Relaxed structures from a DFT study of antisite disorder in Al3Sc (Pm-3m); long-range order parameter 0.00, where 1 is ordered and 0 random

They can include metastable forms, forms that only their symmetry keeps from distorting, and reference structures, such as a clean host or a free molecule. Many lattices were held, and may come from another functional. Learned potentials proposed many of the starting structures, and made any amorphous part.

A periodic cell (156 Al and 52 Sc atoms), relaxed in PBEsol with the lattice free:
208
Lattice="-0.1447 9.508 -10.0357 -0.2097 13.9167 6.4711 18.4858 -0.2797 0.0068" pbc="T T T"
Al 9.054 9.475 -9.74
Al 0.1 11.748 -8.764
Al 6.673 8.617 -8.624
Al 15.885 9.147 -8.505
Sc 11.593 9.766 -8.374
Sc 1.984 9.046 -8.325
Al 13.861 11.613 -8.273
Sc 9.135 12.361 -8.336
Al 4.306 11.835 -8.067
Al 16.362 11.372 -7.125
Al 11.534 12.156 -6.89
Al 4.271 14.284 -6.891
Sc 11.287 7.124 -6.796
Sc 8.747 9.293 -6.786
Sc 18.201 13.702 -6.792
Al 6.424 6.848 -6.672
Sc 4.614 9.243 -6.696
Al 18.152 9.339 -6.671
Al 6.775 11.358 -6.69
Sc 2.009 16.192 -6.714
Sc 1.895 11.741 -6.605
Al 15.972 7.233 -6.506
Al 13.815 9.154 -6.538
Al 13.527 14.016 -6.542
Al 2.366 6.832 -6.387
Al 9.787 14.244 -6.179
Al 15.808 15.614 -6.132
Sc 6.9 14.014 -5.543
Sc 15.842 18.603 -5.463
Al 2.128 18.714 -5.452
Al 11.324 9.691 -5.412
Al 4.481 11.998 -5.371
Al 13.43 16.588 -5.368
Al 18.15 16.64 -5.354
Al 15.913 13.102 -5.303
Al 15.914 4.794 -5.16
Al 8.614 16.394 -5.216
Al 8.836 6.846 -5.092
Al 2.002 9.197 -5.103
Al 13.659 11.628 -5.083
Sc 9.317 11.765 -5.079
Sc 11.5 19.051 -5.074
Sc 11.597 4.686 -5.022
Al 13.637 6.854 -4.968
Al -0.11 7.332 -4.954
Al 6.456 18.25 -5
Al 2.405 14.062 -4.91
Sc 4.469 16.31 -4.875
Al 6.763 8.736 -4.788
Al 16.065 9.471 -4.779
Al 18.106 11.515 -4.741
Al 4.615 6.915 -4.622
Al 11.621 13.529 -4.554
Al 6.727 20.578 -3.884
Al 11.264 7.325 -3.827
Al 13.531 9.305 -3.658
Al 9.141 9.385 -3.67
Al 4.434 9.474 -3.732
Sc 18.151 14.152 -3.668
Al 16.092 20.953 -3.74
Sc 6.694 11.396 -3.636
Sc 14.059 14.254 -3.585
Sc 11.255 16.192 -3.581
Al 1.868 16.479 -3.638
Al 18.11 18.697 -3.603
Sc 9.072 4.418 -3.453
Al 2.193 6.497 -3.475
Sc 2.328 11.575 -3.494
Al 8.924 14.161 -3.548
Al 16.05 16.461 -3.521
Sc 8.913 18.634 -3.49
Al 1.782 20.56 -3.458
Al 4.319 23.199 -3.546
Al 18.205 4.608 -3.407
Al 15.962 6.845 -3.398
Sc 4.732 4.273 -3.324
Al 13.961 4.662 -3.253
Al 4.717 13.716 -3.282
Al 6.792 15.873 -3.262
Al 13.769 18.284 -3.338
Al 3.875 18.553 -3.267
Al 10.929 21.236 -3.299
Al -0.08 9.592 -3.244
Al 11.53 11.337 -3.196
Al 6.834 6.353 -3.123
Al 15.693 11.873 -2.989
Sc 13.616 21.03 -2.258
Al 11.509 5.181 -2.092
Al 6.689 8.932 -2.052
Al 11.361 18.704 -2.086
Al 18.328 6.9 -2.011
Al 9.179 7.13 -2.046
Al 9.036 11.709 -2.039
Al 4.289 16.162 -1.954
Al 4.188 20.865 -2.004
Sc 2.388 9.006 -1.897
Al 11.099 13.855 -1.85
Al 2.189 13.965 -1.939
Al 18.19 16.56 -1.945
Sc 6.451 18.342 -1.911
Sc 13.576 7.112 -1.82
Al 11.36 9.094 -1.824
Sc 15.806 9.26 -1.838
Al 8.513 20.836 -1.803
Al 5.172 1.983 -1.729
Sc 18.418 2.213 -1.72
Al 13.937 2.409 -1.652
Al 2.207 4.41 -1.661
Al 4.567 11.236 -1.681
Sc 18.266 11.781 -1.667
Al 16.064 4.342 -1.556
Sc 4.354 6.801 -1.596
Al 6.907 13.594 -1.592
Al 16.12 14.141 -1.631
Al 8.984 16.19 -1.647
Al 14.184 16.321 -1.557
Al 1.659 18.654 -1.622
Sc 16.078 18.701 -1.625
Al -0.303 20.992 -1.522
Al 9.21 2.188 -1.409
Al 13.552 11.159 -1.444
Sc 7.1 4.034 -1.347
Al 11.648 16.356 -0.617
Al -0.066 14.621 -0.5
Al 9.543 4.841 -0.367
Al 2.203 11.442 -0.45
Sc 13.635 13.873 -0.39
Al 2.032 16.288 -0.403
Al 13.478 18.783 -0.445
Al 16.11 6.826 -0.347
Al 9.027 9.339 -0.295
Sc -0.033 9.352 -0.254
Al 6.862 11.209 -0.256
Al 4.517 13.747 -0.256
Al 9.074 18.609 -0.338
Sc 2.742 1.874 -0.206
Al 4.652 4.215 -0.152
Al 13.536 4.689 -0.24
Al 15.86 11.724 -0.208
Al 1.718 6.883 -0.067
Sc 11.061 11.511 -0.119
Al 6.475 15.986 -0.146
Al 11.711 2.685 0.037
Al 18.164 4.564 0.026
Sc 7.062 6.913 -0.013
Sc 4.09 18.479 -0.048
Al 16.224 2.114 0.135
Al 4.944 9.067 0.095
Al 9.052 13.683 0.123
Al 16.331 16.335 0.123
Sc 11.056 7.205 0.197
Al 13.225 9.102 0.232
Al -0.232 18.698 0.326
Sc 6.788 1.662 0.501
Al 9.388 16.264 1.119
Al 6.697 18.443 1.135
Sc 2.197 4.453 1.241
Sc 2.034 13.797 1.176
Al 4.204 6.716 1.274
Al 4.362 11.473 1.336
Al -0.162 11.868 1.272
Al 11.458 14.235 1.301
Sc 2.414 9.197 1.435
Sc 15.983 9.309 1.368
Al 4.129 15.896 1.416
Sc 13.618 16.43 1.39
Al 6.764 13.545 1.521
Al 6.764 4.31 1.573
Al 15.829 4.51 1.606
Sc 13.625 11.568 1.612
Sc 16.372 13.915 1.551
Al 11.56 4.894 1.674
Sc 13.955 6.721 1.68
Sc 17.855 6.752 1.817
Al 7.184 9.224 1.752
Al 8.847 11.471 1.846
Al 0.071 16.093 1.788
Al 1.968 17.921 1.863
Al 8.907 6.284 2.023
Al 11.115 9.63 1.978
Al 6.906 16.028 2.84
Al 6.423 6.796 2.908
Al -0.048 9.557 2.869
Al 13.611 9.18 3.013
Al 2.143 11.594 3.045
Al 9.209 14.125 3.018
Al 15.941 16.388 2.973
Al 4.675 9.031 3.067
Al 11.266 7.176 3.238
Al 16.073 11.662 3.224
Al 11.323 12.13 3.222
Sc 4.468 13.586 3.294
Sc 13.581 14.027 3.259
Al 11.295 16.375 3.314
Al 6.474 11.38 3.369
Al 0.07 13.737 3.363
Al 2.369 15.708 3.482
Al 9.028 9.245 3.652
Al 16.125 14.097 4.577
Al -0.107 11.454 4.724
Al 13.757 11.497 4.766
Al 9.208 11.68 4.806
Al 7.017 13.705 4.807
Al 4.285 11.251 5.047
Al 2.162 13.279 5.115
Al 11.23 14.217 5.109
Al 13.806 13.955 6.168
Al 18.189 13.535 6.297

A periodic cell (156 Al and 52 Sc atoms), relaxed in PBEsol with the lattice free:
208
Lattice="-10.104 -9.1761 -4.4211 -6.9029 4.4939 13.9634 -3.2439 13.7914 -9.2723" pbc="T T T"
Al -13.373 4.668 -13.482
Al -11.27 4.976 -11.552
Al -12.877 2.715 -11.391
Al -9.507 9.22 -9.615
Sc -11.45 7.203 -9.366
Al -12.915 4.779 -9.264
Sc -6.508 9.258 -9.3
Al -4.645 11.508 -9.282
Al -10.084 4.796 -9.055
Al -8.223 6.806 -8.972
Al -11.715 2.315 -8.765
Al -11.835 -2.337 -8.644
Al -14.666 4.535 -7.007
Al -6.224 7.231 -6.977
Al -4.459 9.721 -7.04
Al -6.658 11.326 -7.009
Al -13.177 6.739 -6.93
Sc -11.611 9.039 -6.888
Sc -8.575 8.994 -6.945
Al -4.967 13.631 -6.891
Al -11.879 0.184 -6.694
Al -11.766 4.224 -6.678
Al -8.296 4.538 -6.749
Al -13.833 2.044 -6.633
Al -10.204 6.522 -6.623
Al -8.414 -0.299 -6.529
Al -9.863 2.076 -6.486
Al -10.454 -2.15 -6.366
Al -7.015 13.369 -5.213
Sc -6.28 9.253 -4.957
Al -7.958 6.839 -4.76
Al -8.502 11.1 -4.796
Sc -4.581 11.781 -4.847
Al -8.299 -2.248 -4.667
Al -11.958 2.226 -4.707
Al -3.207 9.146 -4.628
Al -13.614 -0.048 -4.469
Al -13.563 4.403 -4.535
Al -6.817 4.404 -4.462
Al -10.107 8.766 -4.51
Al -8.102 1.997 -4.354
Sc -9.931 4.356 -4.405
Al -10.29 -4.266 -4.341
Al -6.465 -0.156 -4.308
Sc -10.276 -0.042 -4.303
Sc -4.815 6.533 -4.344
Al -11.899 6.577 -4.317
Sc -13.178 9.176 -4.347
Sc -4.848 2.401 -4.244
Al -14.925 6.933 -4.24
Al -12.107 -2.25 -3.809
Al -8.521 13.859 -2.982
Al -9.811 6.731 -2.598
Sc -6.643 11.703 -2.619
Al -13.689 2.526 -2.465
Al -10.457 2.113 -2.352
Sc -1.635 4.477 -2.437
Al -5.147 8.897 -2.391
Sc -8.135 9.038 -2.398
Al -9.789 11.499 -2.352
Al -8.508 -4.702 -2.317
Sc -6.641 -2.378 -2.29
Al -9.77 -2.167 -2.296
Al -4.63 4.526 -2.289
Al -15.067 5.013 -2.301
Al -17.031 6.942 -2.334
Sc -13.161 11.591 -2.303
Al -8.298 0.251 -2.188
Al -10.398 -6.902 -2.097
Al -11.977 -4.529 -2.053
Sc -15.305 9.175 -2.079
Al -12.288 0.002 -2.031
Sc -15.321 0.214 -1.965
Al -6.976 2.908 -2.036
Al -11.926 4.646 -2.023
Sc -6.844 6.214 -1.987
Al -3.469 -2.023 -1.898
Al -13.416 7.14 -1.947
Sc -11.278 9.127 -1.874
Al -3.35 2.185 -1.79
Al -3.366 6.843 -1.809
Al -13.846 -2.328 -1.647
Al -9.14 4.389 -1.601
Sc -5.462 0.367 -1.33
Al -9.968 13.687 -0.53
Sc -6.592 13.929 -0.445
Al -1.222 2.398 -0.334
Al -11.565 -2.541 -0.207
Al -16.842 4.773 -0.156
Al -10.401 -0.173 -0.074
Al -2.884 -0.006 -0.074
Al -5.436 11.032 -0.116
Al -8.656 16.013 -0.052
Al -8.539 -3.13 -0.024
Al -15.164 2.438 -0.032
Al -5.31 2.921 -0.014
Al -3.068 4.468 -0.032
Al -11.758 6.9 0.047
Al -6.611 8.614 0.028
Al -14.788 11.803 -0.042
Sc -12.196 2.241 0.057
Al -9.02 2.172 0.096
Sc -8.887 6.972 0.112
Sc -12.064 -7.435 0.228
Al -5.202 -2.228 0.236
Al -13.703 4.85 0.183
Sc -8.376 11.081 0.175
Al -11.575 11.499 0.208
Sc -13.537 -4.647 0.281
Al -7.622 -0.483 0.274
Al -15.348 7.116 0.293
Sc -18.224 7.238 0.261
Al -10.528 -4.99 0.388
Al -13.737 -0.119 0.43
Al -7.379 4.534 0.443
Al -4.961 6.511 0.376
Sc -13.456 9.259 0.401
Al -16.482 9.668 0.369
Al -10.553 4.57 0.665
Al -10.468 9.168 0.87
Al -5.206 -0.008 1.685
Sc -3.291 2.154 1.772
Sc -8.484 13.828 1.913
Al -6.476 11.948 2.135
Sc -11.597 14.008 2.092
Al -13.045 -2.276 2.187
Sc -7.011 2.274 2.167
Al -7.013 -2.272 2.334
Al -11.837 0.161 2.308
Al -14.166 1.871 2.332
Al -4.956 4.372 2.256
Sc -16.286 11.751 2.323
Sc -10.167 -2.331 2.371
Al -8.946 0.199 2.448
Al -15.456 4.308 2.383
Al -18.331 4.646 2.352
Al -8.262 9.019 2.388
Al -9.833 16.235 2.441
Al -12.484 4.158 2.513
Al -13.308 11.539 2.462
Al -10.365 2.481 2.584
Sc -6.72 6.56 2.612
Sc -10.495 6.803 2.573
Al -10.07 11.419 2.558
Al -15.361 -0.382 2.694
Al -16.826 6.846 2.742
Al -15.091 9.145 2.775
Sc -12.052 -4.992 2.87
Al -8.729 4.561 2.859
Sc -13.761 6.603 2.925
Al -17.069 2.182 2.968
Al -12.191 9.1 2.968
Al -6.697 -0.047 3.988
Al -4.957 2.059 4.177
Al -12.496 2.184 4.301
Al -9.985 9.223 4.503
Sc -7.967 11.331 4.521
Sc -9.901 13.725 4.546
Al -14.968 -2.229 4.556
Al -8.281 -2.268 4.663
Al -17.142 -0.28 4.737
Al -8.512 2.271 4.732
Al -6.85 8.72 4.738
Al -11.763 11.272 4.709
Al -11.982 -2.548 4.785
Sc -10.516 0.163 4.83
Al -8.803 6.504 4.83
Sc -16.966 4.49 4.94
Al -13.535 -0.067 4.988
Sc -10.88 4.332 5.016
Al -13.9 4.43 4.986
Sc -6.681 4.359 4.956
Al -11.675 7.13 4.985
Al -13.847 -4.692 5.125
Al -15.455 2.035 5.13
Al -5.128 6.819 5.07
Al -15.655 7.003 5.096
Al -13.777 8.826 5.078
Al -8.095 -0.004 6.366
Al -4.076 2.411 6.732
Al -8.502 9.188 6.698
Al -16.561 -2.253 6.797
Al -10.186 2.153 6.939
Al -6.876 2.351 7.018
Sc -13.518 6.454 7.044
Sc -13.629 -2.006 7.111
Sc -13.245 2.23 7.07
Al -8.705 4.402 7.063
Sc -7.154 6.719 7.139
Sc -11.863 9.109 7.109
Sc -10.018 11.623 7.113
Al -4.856 4.947 7.151
Al -10.199 6.771 7.232
Al -15.515 0.215 7.295
Al -11.684 -0.025 7.409
Al -15.121 -4.445 7.548
Al -11.419 4.444 7.833
Al -9.5 0.117 8.843
Al -9.82 9.001 8.996
Al -6.714 4.643 9.196
Al -13.599 0.028 9.424
Al -11.512 2.094 9.404
Al -8.553 2.595 9.475
Sc -15.469 -2.262 9.57
Al -8.732 6.521 9.652
Al -10.505 4.502 10.386
Al -11.287 0.106 11.166
Al -8.121 4.628 11.633

A periodic cell (156 Al and 52 Sc atoms), relaxed in PBEsol with the lattice free:
208
Lattice="-4.4338 12.3196 -0.3129 -0.0452 0.4079 -15.8101 -17.7328 -4.1049 0.0589" pbc="T T T"
Al -4.294 8.687 -16.018
Al -9.087 8.624 -15.766
Al -18.103 0.54 -15.685
Sc -15.586 2.269 -15.653
Al -19.987 2.581 -15.738
Al -4.33 4.208 -15.738
Al -6.787 5.726 -15.683
Al -17.605 4.653 -15.571
Al -9.056 4.063 -15.543
Al -13.255 4.473 -15.534
Al -10.904 6.331 -15.424
Al -15.07 6.597 -15.261
Al -15.691 -3.095 -14.76
Al -17.635 7.678 -14.628
Al -4.639 10.778 -14.474
Sc -6.618 8.306 -14.436
Al -11.449 8.919 -14.431
Al -15.416 9.199 -14.402
Al -8.87 -1.34 -14.255
Al -6.899 0.627 -14.272
Al -4.441 6.451 -14.287
Sc -8.986 11.397 -14.326
Al -2.088 0.518 -14.163
Al -4.54 2.024 -14.162
Al -17.909 -1.663 -14.075
Al -20.187 4.719 -14.002
Al -11.211 0.462 -13.871
Al -13.224 2.333 -13.924
Al -2.28 4.274 -13.926
Al -13.473 -1.749 -13.788
Al -15.978 0.398 -13.63
Sc -18.114 2.575 -13.571
Al -6.626 3.771 -13.559
Al -8.507 6.07 -13.561
Al -12.905 6.573 -13.569
Sc -11.087 4.169 -13.376
Al -8.937 2.051 -13.344
Sc -15.121 4.352 -13.35
Al -20.064 7.413 -13.166
Sc -17.84 5.598 -12.769
Sc -8.999 8.815 -12.666
Al -6.736 10.686 -12.562
Al -15.44 7.142 -12.53
Al -11.023 10.92 -12.51
Al -4.77 8.699 -12.409
Al -4.672 12.507 -12.298
Sc -13.384 9.203 -12.229
Al -2.844 6.17 -12.115
Sc -15.873 -1.887 -11.999
Al -3.659 0.735 -11.955
Al -4.256 3.664 -12.011
Al -10.719 6.678 -11.995
Al -17.887 8.52 -11.975
Al -11.5 -1.583 -11.896
Sc -13.611 0.415 -11.928
Sc -5.969 6.153 -11.86
Al -1.765 2.527 -11.815
Al -9.069 -0.241 -11.715
Sc -6.487 1.48 -11.472
Al -15.926 2.274 -11.459
Sc -8.522 4.086 -11.46
Al -18.051 0.546 -11.319
Sc -10.995 1.834 -11.223
Al -20.273 5.372 -11.243
Al -13.434 3.411 -11.139
Sc -13.191 6.664 -10.553
Al -8.489 6.736 -10.477
Al -6.799 8.805 -10.455
Al -11.087 4.556 -10.401
Al -10.771 8.842 -10.369
Sc -18.486 3.219 -10.308
Sc -15.743 4.976 -10.35
Sc -20.229 8.27 -10.309
Sc -8.924 11.16 -10.349
Al -15.664 8.578 -10.222
Al -4.709 10.485 -10.187
Al -18.138 6.34 -10.087
Al -3.897 7.44 -10.075
Al -13.741 -1.72 -9.868
Al -5.946 3.929 -9.946
Al -15.75 0.064 -9.823
Al -1.961 0.287 -9.83
Al -7.321 -0.803 -9.7
Al -4.157 1.933 -9.655
Al -17.819 -1.764 -9.625
Sc -2.867 4.65 -9.573
Al -8.814 1.398 -9.541
Al -13.283 9.486 -9.404
Sc -10.927 -0.684 -9.309
Sc -13.445 1.374 -8.751
Al -16.042 2.743 -8.639
Sc -8.472 4.045 -8.478
Sc -6.402 6.397 -8.475
Sc -10.584 6.5 -8.494
Al -10.91 2.508 -8.361
Al -8.612 8.522 -8.387
Al -17.93 0.661 -8.28
Al -6.499 1.55 -8.287
Sc -13.13 4.657 -8.341
Sc -20.282 6.084 -8.153
Al -15.366 6.685 -8.153
Sc -17.863 8.332 -8.177
Al -4.442 12.436 -8.062
Al -17.632 4.821 -7.964
Sc -6.648 10.514 -7.963
Al -19.894 2.966 -7.865
Al -4.645 8.503 -7.879
Sc -10.873 10.065 -7.658
Al -4.661 3.79 -7.62
Sc -2.19 2.009 -7.53
Al -12.98 7.741 -7.498
Al -15.357 9.671 -7.483
Al -8.845 -0.599 -7.376
Sc -15.941 -1.648 -7.318
Al -13.195 -1.08 -7.34
Al -4.432 -0.025 -7.281
Al -15.5 1.166 -6.553
Al -2.259 4.648 -6.605
Al -11.204 0.44 -6.527
Al -8.518 6.214 -6.454
Al -8.756 2.129 -6.429
Al -10.595 4.422 -6.371
Al -12.812 2.743 -6.294
Al -4.389 6.29 -6.327
Al -6.625 8.178 -6.176
Al -6.774 4.14 -6.136
Sc -15.327 4.271 -6.142
Al -17.751 2.77 -6
Al -10.679 7.784 -5.964
Al -20.237 8.173 -5.965
Al -4.497 10.386 -5.955
Al -17.949 6.473 -5.889
Al -8.71 9.894 -5.865
Al -6.765 0.121 -5.833
Al -20.003 4.516 -5.691
Al -12.959 5.804 -5.683
Al -13.11 9.817 -5.718
Al -4.592 2.049 -5.589
Sc -15.314 7.766 -5.467
Al -17.944 -2.375 -5.41
Al -2.314 0.012 -5.377
Sc -13.356 -2.854 -5.202
Al -17.568 0.258 -4.823
Sc -13.385 0.51 -4.532
Al -11.082 -1.537 -4.433
Al -9.129 0.373 -4.392
Al -10.953 2.399 -4.351
Al -2.316 2.879 -4.448
Al -4.597 4.485 -4.367
Sc -2.176 6.102 -4.291
Al -6.614 6.201 -4.31
Al -15.639 -1.624 -4.24
Al -8.825 4.314 -4.247
Al -10.906 9.787 -4.162
Al -6.867 2.218 -4.146
Al -8.8 7.66 -4.052
Al -4.495 7.959 -4.101
Al -15.805 2.458 -3.997
Sc -6.628 10.019 -4.014
Al -4.468 12.19 -3.893
Sc -4.786 -0.227 -3.759
Al -13.295 3.784 -3.842
Al -11.037 5.904 -3.829
Al -13.039 7.784 -3.768
Al -20.177 6.334 -3.72
Sc -17.75 4.672 -3.595
Al -15.07 5.811 -3.566
Al -17.918 7.667 -3.353
Al -15.503 8.621 -2.699
Sc -8.932 -1.811 -2.561
Al -13.358 -1.633 -2.638
Sc -17.909 -1.53 -2.365
Al -15.459 0.348 -2.395
Al -2.33 0.365 -2.416
Sc -4.465 2.475 -2.431
Al -6.774 4.316 -2.356
Al -11.144 0.3 -2.345
Al -9.075 2.383 -2.304
Al -8.897 9.71 -2.335
Al -7.042 0.457 -2.192
Al -4.542 9.956 -2.183
Al -20.156 3.919 -2.147
Al -15.7 -3.406 -1.991
Sc -17.855 2.092 -1.908
Al -13.42 2.072 -1.888
Al -11.27 4.03 -1.916
Al -2.293 4.29 -1.925
Sc -6.813 7.634 -1.87
Al -11.059 7.898 -1.886
Al -9.114 5.781 -1.759
Sc -4.482 5.919 -1.782
Al -13.149 5.98 -1.651
Al -15.425 4.055 -1.624
Al -16.754 6.461 -1.371
Al -17.755 9.103 -0.798
Sc -11.127 10.506 -0.825
Al -4.486 0.1 -0.725
Sc -19.678 6.381 -0.671
Al -13.449 8.467 -0.599
Sc -6.825 10.301 -0.572
Al -0.215 0.074 -0.512
Al -10.852 -1.804 -0.425
Al -15.797 -1.221 -0.311
Al -2.202 2.061 -0.284
Al -6.646 2.363 -0.315
Sc -13.187 -0.187 -0.177
Sc -9.107 0.504 -0.2
Al -11.354 2.113 -0.082
